Cs2KScH6 (Fm-3m)

This crystal was modelled from Rb2KScH6 (Fm-3m; itself a randomly generated crystal) by replacing Rb by Cs.

Method
We optimised the atoms and lattice with plane-wave PBE in Quantum ESPRESSO, keeping the symmetry. We then ran the hybrid HSE06 (VASP) and revTPSS (VASP) on the result. For comparison we relaxed it with the machine-learned potential MACE-MPA-0.

The HSE06 k-mesh misses a band edge, which was reached by a step of 0.32 eV along the PBE bands.

Structure
The crystal is cubic (Fm-3m). Its primitive cell in extended XYZ format, in Å:
10
Lattice="0 4.6918 4.6918 4.6918 0 4.6918 4.6918 4.6918 0" pbc="T T T"
H 2.012 4.692 4.692
H 4.692 2.012 4.692
H 4.692 4.692 7.372
H 7.372 4.692 4.692
H 4.692 4.692 2.012
H 4.692 7.372 4.692
K 4.692 4.692 4.692
Sc 0 0 0
Cs 2.346 2.346 2.346
Cs 7.038 7.038 7.038

K has 6 H at 2.68 Å; Sc has 6 H at 2.01 Å.

Properties
Property | Method and value
Band gap (eV) | PBE gives 2.85, HSE06 gives 4.28, revTPSS gives 3.35
Formation energy (eV/atom) | PBE gives −0.304, MACE-MPA-0 gives −0.357
Volume per atom (Å³) | PBE gives 20.66, MACE-MPA-0 gives 20.37
Mean static permittivity | PBE gives 10.7
Bulk modulus (GPa) | MACE-MPA-0 gives 17
Harmonic-mean electron mass (m_e) | PBE gives 0.826, revTPSS gives 0.809
Harmonic-mean hole mass (m_e) | PBE gives 1.17, revTPSS gives 1.24

In PBE the gap is direct; the valence edge is mainly H s; the conduction edge is mainly Sc d.

Stability
At 0 K, PBE finds no imaginary vibration at the zone centre, though MACE-MPA-0 finds it unstable, with imaginary vibration at the zone centre (down to 53i cm⁻¹).

Computing times, on virtual CPUs of a shared server
Method | k-points | One run
PBE (Quantum ESPRESSO) | 5×5×5 | 3 min on 1 CPU
revTPSS (VASP) | 5×5×5 | not given
HSE06 (VASP) | 3×3×3 | not given
MACE-MPA-0 | n/a | under 1 s on 1 CPU
One run is the wall time to compute the 10-atom cell from scratch, at fixed geometry with those k-points, plus any analysis of its bands, orbitals and charges, which differs between methods.